Relaxed crystal structures

YPd3S4 (Pm-3n), relaxed in r2SCAN:
{"group": "Pm-3n", "cell": {"a": 6.672}, "sites": [["Y", "2a", 0, 0, 0], ["Pd", "6c", 0.25, 0, 0.5], ["S", "8e", 0.25, 0.25, 0.25]]}

Li3YIn4 (R-3m), relaxed in r2SCAN:
{"group": "R-3m", "cell": {"a": 4.828, "c": 25.467}, "sites": [["Li", "3a", 0, 0, 0], ["Li", "6c", 0, 0, 0.2539], ["Y", "3b", 0, 0, 0.5], ["In", "6c", 0, 0, 0.1113], ["In", "6c", 0, 0, 0.3731]]}

Ca3YPt4 (I4/mmm), relaxed in r2SCAN:
{"group": "I4/mmm", "cell": {"a": 4.906, "c": 13.897}, "sites": [["Ca", "2a", 0, 0, 0], ["Ca", "4e", 0, 0, 0.2471], ["Y", "2b", 0, 0, 0.5], ["Pt", "8g", 0, 0.5, 0.1201]]}

Ca3YPt4 (Pm), relaxed in r2SCAN:
{"group": "Pm", "cell": {"a": 7.798, "b": 4.337, "c": 5.689, "beta": 110.11}, "sites": [["Y", "1a", 0.069, 0, 0.276], ["Ca", "1a", 0.5687, 0, 0.2745], ["Ca", "1b", 0.925, 0.5, 0.7049], ["Ca", "1b", 0.4293, 0.5, 0.7134], ["Pt", "1a", 0.2042, 0, 0.8236], ["Pt", "1a", 0.7122, 0, 0.8394], ["Pt", "1b", 0.8042, 0.5, 0.157], ["Pt", "1b", 0.2742, 0.5, 0.1517]]}

Ca3YPd4 (P4/mmm), relaxed in r2SCAN:
{"group": "P4/mmm", "cell": {"a": 3.504, "c": 14.085}, "sites": [["Ca", "1a", 0, 0, 0], ["Ca", "2g", 0, 0, 0.2484], ["Y", "1b", 0, 0, 0.5], ["Pd", "2h", 0.5, 0.5, 0.1248], ["Pd", "2h", 0.5, 0.5, 0.3848]]}

Ca3YPd4 (Pm), relaxed in r2SCAN:
{"group": "Pm", "cell": {"a": 7.753, "b": 4.403, "c": 5.721, "beta": 109.82}, "sites": [["Y", "1a", 0.069, 0, 0.276], ["Ca", "1a", 0.5685, 0, 0.2773], ["Ca", "1b", 0.9273, 0.5, 0.7124], ["Ca", "1b", 0.4304, 0.5, 0.724], ["Pd", "1a", 0.2038, 0, 0.8324], ["Pd", "1a", 0.7158, 0, 0.8485], ["Pd", "1b", 0.8067, 0.5, 0.1606], ["Pd", "1b", 0.2732, 0.5, 0.1579]]}
